Relaxed structures from a DFT study of an adlayer of MoCp on Mo(110)

They can include metastable forms and reference structures, such as a clean host or a free molecule. Learned potentials proposed many of the starting structures, and made any amorphous part.

A slab (C25H25Mo69), relaxed in rev-vdW-DF2 with the first 32 atoms held:
119
Lattice="10.9074 0 0 -3.6358 10.2836 0 0 0 27.5" pbc="T T F"
Mo 0 0 6
Mo 2.727 0 6
Mo 5.454 0 6
Mo 8.181 0 6
Mo -0.909 2.571 6
Mo 1.818 2.571 6
Mo 4.545 2.571 6
Mo 7.272 2.571 6
Mo -1.818 5.142 6
Mo 0.909 5.142 6
Mo 3.636 5.142 6
Mo 6.363 5.142 6
Mo -2.727 7.713 6
Mo 0 7.713 6
Mo 2.727 7.713 6
Mo 5.454 7.713 6
Mo 0.909 1.285 8.226
Mo 3.636 1.285 8.226
Mo 6.363 1.285 8.226
Mo 9.089 1.285 8.226
Mo 0 3.856 8.226
Mo 2.727 3.856 8.226
Mo 5.454 3.856 8.226
Mo 8.181 3.856 8.226
Mo -0.909 6.427 8.226
Mo 1.818 6.427 8.226
Mo 4.545 6.427 8.226
Mo 7.272 6.427 8.226
Mo -1.818 8.998 8.226
Mo 0.909 8.998 8.226
Mo 3.636 8.998 8.226
Mo 6.363 8.998 8.226
Mo 2.733 0.006 10.443
Mo 1.842 2.561 10.442
Mo 6.358 5.138 10.433
Mo 3.647 5.165 10.448
Mo 8.156 7.699 10.444
Mo 5.451 0.008 10.458
Mo -0.901 2.564 10.469
Mo 4.557 2.606 10.465
Mo 7.271 2.573 10.47
Mo 0.909 5.144 10.466
Mo 9.065 5.157 10.472
Mo 0.002 7.712 10.478
Mo 2.719 7.728 10.454
Mo 5.476 7.69 10.48
Mo 4.551 10.278 10.487
Mo 7.27 10.264 10.457
Mo 4.519 6.436 12.534
Mo 3.666 1.248 12.647
Mo 8.192 3.79 12.566
Mo -0.038 3.865 12.589
Mo -0.962 6.417 12.634
Mo 3.637 9.034 12.588
Mo 0.92 1.306 12.695
Mo 6.367 1.298 12.652
Mo 9.093 1.26 12.679
Mo 2.735 3.828 12.651
Mo 5.43 3.833 12.659
Mo 1.773 6.383 12.674
Mo 7.262 6.44 12.75
Mo -1.817 9.011 12.658
Mo 0.882 8.982 12.724
Mo 6.354 9.004 12.714
H 2.661 5.587 14.348
H 6.521 5.45 14.354
H 1.579 8.116 14.353
Mo 1.818 2.676 14.695
Mo 0.03 0.117 14.839
H 0 4.463 14.764
Mo -0.694 10.226 14.832
Mo 4.326 2.453 14.855
Mo -2.562 7.914 14.851
C 0.862 8.764 15.015
C 1.827 5.727 15.121
C 7.06 6.147 15.101
H 7.966 0.947 15.317
H 9.698 2.96 15.424
C 0.839 4.697 15.473
H 8.956 5.01 15.466
H -0.507 7.095 15.486
H 5.952 0.014 15.713
H 4.791 5.346 15.702
H 5.429 7.569 15.659
C -0.306 8.163 15.688
C 8.254 5.764 15.81
C 8.91 0.933 15.864
C 9.834 2.01 15.93
C 6.391 7.131 15.911
C 1.386 9.77 15.895
H 6.966 3.696 15.965
C 4.823 4.362 16.146
C 5.954 3.509 16.302
C 2.166 6.4 16.3
H 2.965 7.136 16.398
C 3.701 3.717 16.745
C 5.775 10.16 16.673
C 0.017 1.61 16.76
H 2.729 4.158 16.933
C 0.503 4.933 16.854
H 5.261 9.224 16.86
C 5.528 2.34 16.979
C 8.31 6.508 17.009
C -0.418 8.827 16.97
H 0.837 2.243 17.103
C 7.175 7.348 17.072
C 0.6 9.768 17.085
C 10.659 0.289 17.223
H 6.177 1.512 17.255
C 4.141 2.475 17.266
H -0.281 4.415 17.407
C 1.332 5.937 17.352
H -1.791 6.461 17.738
H -1.164 8.621 17.732
H 3.505 1.801 17.826
H 6.935 8.018 17.893
H -3.254 10.019 17.911
H 4.409 0.096 17.964
H 1.361 6.289 18.384

A slab (C30H30Mo70), relaxed in rev-vdW-DF2 with the first 32 atoms held:
130
Lattice="10.9074 0 0 -3.6358 10.2836 0 0 0 27.5" pbc="T T F"
Mo 0 0 6
Mo 2.727 0 6
Mo 5.454 0 6
Mo 8.181 0 6
Mo -0.909 2.571 6
Mo 1.818 2.571 6
Mo 4.545 2.571 6
Mo 7.272 2.571 6
Mo -1.818 5.142 6
Mo 0.909 5.142 6
Mo 3.636 5.142 6
Mo 6.363 5.142 6
Mo -2.727 7.713 6
Mo 0 7.713 6
Mo 2.727 7.713 6
Mo 5.454 7.713 6
Mo 0.909 1.285 8.226
Mo 3.636 1.285 8.226
Mo 6.363 1.285 8.226
Mo 9.089 1.285 8.226
Mo 0 3.856 8.226
Mo 2.727 3.856 8.226
Mo 5.454 3.856 8.226
Mo 8.181 3.856 8.226
Mo -0.909 6.427 8.226
Mo 1.818 6.427 8.226
Mo 4.545 6.427 8.226
Mo 7.272 6.427 8.226
Mo -1.818 8.998 8.226
Mo 0.909 8.998 8.226
Mo 3.636 8.998 8.226
Mo 6.363 8.998 8.226
Mo 0.001 0.017 10.42
Mo 8.167 0.027 10.434
Mo 3.647 5.133 10.421
Mo -2.715 7.719 10.434
Mo -0.907 10.273 10.441
Mo 4.539 2.549 10.469
Mo 1.791 2.588 10.483
Mo 7.259 2.566 10.505
Mo 9.985 2.593 10.459
Mo -1.812 5.142 10.451
Mo 0.923 5.142 10.464
Mo 6.4 5.138 10.457
Mo 0.014 7.728 10.472
Mo 2.729 7.727 10.461
Mo 5.452 7.714 10.465
Mo 1.816 10.275 10.471
Mo 0.923 1.301 12.61
Mo 3.591 1.27 12.628
Mo 4.582 6.345 12.624
Mo -0.83 6.382 12.615
Mo -1.839 9.014 12.646
Mo 6.328 9.033 12.553
Mo 6.342 1.195 12.722
Mo 9.066 1.27 12.675
Mo 2.757 3.939 12.659
Mo 8.212 3.851 12.69
Mo 1.821 6.421 12.695
Mo 7.359 6.515 12.7
Mo 3.544 8.908 12.734
Mo 0.868 8.964 12.723
Mo 0 3.814 12.81
Mo 5.447 3.86 12.755
H 4.956 9.908 13.561
H 8.339 5.386 13.923
C 7.478 8.408 14.313
C 4.131 3.077 14.388
C 4.437 1.601 14.546
C -0.299 2.153 14.506
H 6.018 3.445 14.578
H 3.252 6.192 14.595
H 0.736 8.951 14.639
H 5.65 1.327 14.674
Mo 1.936 2.783 14.703
Mo 6.609 5.183 14.703
Mo -0.392 7.569 14.735
Mo 5.367 7.692 14.722
H 1.311 0.068 14.842
H -0.802 4.405 14.769
C 3.261 8.417 14.843
Mo 7.521 2.537 14.905
C 9.707 3.361 14.868
C 9.653 1.097 15.042
C -2.422 9.265 14.952
H 9.945 0.05 15.056
C 7.451 7.146 15.126
H 0.466 2.021 15.446
Mo 1.36 5.763 15.355
C 3.232 7.058 15.415
C 3.666 1.245 15.749
C 3.702 3.551 15.704
H 4.059 10.279 15.738
C 3.953 9.204 15.826
H 3.724 4.583 16.025
H 3.543 0.224 16.104
C -1.951 8.636 16.146
C 9.169 3.039 16.184
C -2.511 7.343 16.197
C 9.086 1.626 16.256
C 3.38 2.408 16.503
H 5.587 4.934 16.605
C 4.147 7.042 16.551
H 5.651 2.252 16.728
H -1.282 5.296 16.74
C 4.516 8.384 16.836
H 8.892 3.712 16.988
C -0.245 5.449 16.983
H -1.485 9.169 16.977
H 8.823 1.05 17.137
C 6.395 4.354 17.081
H 8.471 6.68 17.05
C 6.409 2.903 17.162
H 0.548 3.359 17.214
C 0.734 4.429 17.207
H 4.36 6.207 17.212
C 0.343 6.716 17.287
H -0.153 7.677 17.358
H 2.984 2.41 17.52
C 1.915 5.084 17.667
C 1.664 6.472 17.715
H 5.147 8.702 17.666
H 2.841 4.603 17.966
H 2.361 7.244 18.023
C 7.09 4.853 18.205
C 7.1 2.573 18.355
H 7.223 5.903 18.46
H 7.259 1.563 18.732
C 7.539 3.754 18.971
H 8.12 3.818 19.891

A slab (C30H30Mo70), relaxed in rev-vdW-DF2 with the first 32 atoms held:
130
Lattice="10.9074 0 0 -3.6358 10.2836 0 0 0 27.5" pbc="T T F"
Mo 0 0 6
Mo 2.727 0 6
Mo 5.454 0 6
Mo 8.181 0 6
Mo -0.909 2.571 6
Mo 1.818 2.571 6
Mo 4.545 2.571 6
Mo 7.272 2.571 6
Mo -1.818 5.142 6
Mo 0.909 5.142 6
Mo 3.636 5.142 6
Mo 6.363 5.142 6
Mo -2.727 7.713 6
Mo 0 7.713 6
Mo 2.727 7.713 6
Mo 5.454 7.713 6
Mo 0.909 1.285 8.226
Mo 3.636 1.285 8.226
Mo 6.363 1.285 8.226
Mo 9.089 1.285 8.226
Mo 0 3.856 8.226
Mo 2.727 3.856 8.226
Mo 5.454 3.856 8.226
Mo 8.181 3.856 8.226
Mo -0.909 6.427 8.226
Mo 1.818 6.427 8.226
Mo 4.545 6.427 8.226
Mo 7.272 6.427 8.226
Mo -1.818 8.998 8.226
Mo 0.909 8.998 8.226
Mo 3.636 8.998 8.226
Mo 6.363 8.998 8.226
Mo 0.004 0.003 10.414
Mo 8.171 0.007 10.425
Mo 4.521 2.537 10.442
Mo 3.601 5.141 10.402
Mo 6.39 5.125 10.442
Mo 9.089 5.13 10.436
Mo -2.687 7.705 10.448
Mo 5.477 7.715 10.434
Mo 1.805 2.554 10.478
Mo 7.268 2.557 10.48
Mo 9.985 2.579 10.457
Mo 0.897 5.154 10.457
Mo 0.032 7.725 10.505
Mo 2.715 7.729 10.499
Mo -0.9 10.279 10.51
Mo 1.792 10.265 10.483
Mo 6.375 9.005 12.532
Mo 6.358 1.325 12.62
Mo 5.429 3.842 12.615
Mo 2.712 3.901 12.623
Mo -0.836 6.351 12.63
Mo 4.605 6.368 12.56
Mo 3.605 9.021 12.644
Mo 0.897 1.288 12.654
Mo 9.089 1.261 12.706
Mo -0.026 3.847 12.689
Mo 8.186 3.877 12.74
Mo 7.35 6.397 12.673
Mo -1.835 8.955 12.713
Mo 3.592 1.293 12.789
Mo 1.857 6.49 12.926
Mo 0.893 9.111 12.883
H 3.336 5.398 13.577
H 5.025 9.907 13.559
H -1.434 5.969 14.326
C 7.441 8.165 14.274
C -0.453 2.199 14.569
Mo 1.859 2.587 14.577
Mo 5.366 7.599 14.563
C 2.517 8.271 14.567
Mo 7.187 2.695 14.718
Mo 6.203 5.037 14.715
H 5.54 0.427 14.841
H 1.476 8.655 14.751
C 4.434 0.381 14.922
C 9.446 3.318 14.931
C 7.363 6.789 14.916
Mo -0.58 7.371 14.92
C 9.656 1 15.018
H 4.573 2.579 14.975
H -1.107 4.358 14.988
H 10.15 0.04 15.144
C 3.876 1.752 15.126
C 2.622 6.869 15.071
C -2.506 8.933 15.106
H -2.451 10.023 15.124
C 3.584 9.019 15.284
H 3.659 10.104 15.283
Mo 1.081 5.522 15.423
H 0.306 2.233 15.497
C 3.786 6.841 15.98
C 8.329 6.824 16.024
C 8.787 1.437 16.088
C 0.275 9.889 16.065
C 8.779 2.841 16.15
H 4.596 4.05 16.192
C 3.002 1.706 16.306
C -2.17 8.157 16.272
C 4.146 8.193 16.306
H 0.639 8.897 16.368
H 3.984 6.01 16.645
C 5.576 3.892 16.681
C 3.093 0.386 16.847
H 8.354 6.038 16.773
H 8.385 0.785 16.864
H 5.537 1.627 16.927
H 2.904 2.558 16.982
H 8.397 3.44 16.973
C 5.931 2.591 17.238
H 4.741 8.536 17.155
H -1.87 8.568 17.232
H -1.313 4.718 17.348
H 0.739 3.001 17.39
C 0.816 4.084 17.396
C -0.27 4.987 17.391
H 6.003 5.957 17.517
C 0.232 6.312 17.524
C 2.013 4.851 17.55
C 6.138 4.879 17.583
H 3.021 4.459 17.662
C 1.64 6.216 17.652
H -0.357 7.205 17.709
H 2.616 0.083 17.78
H 2.306 7.056 17.817
C 6.683 2.808 18.39
C 6.837 4.207 18.586
H 7.101 2.03 19.028
H 7.383 4.679 19.403
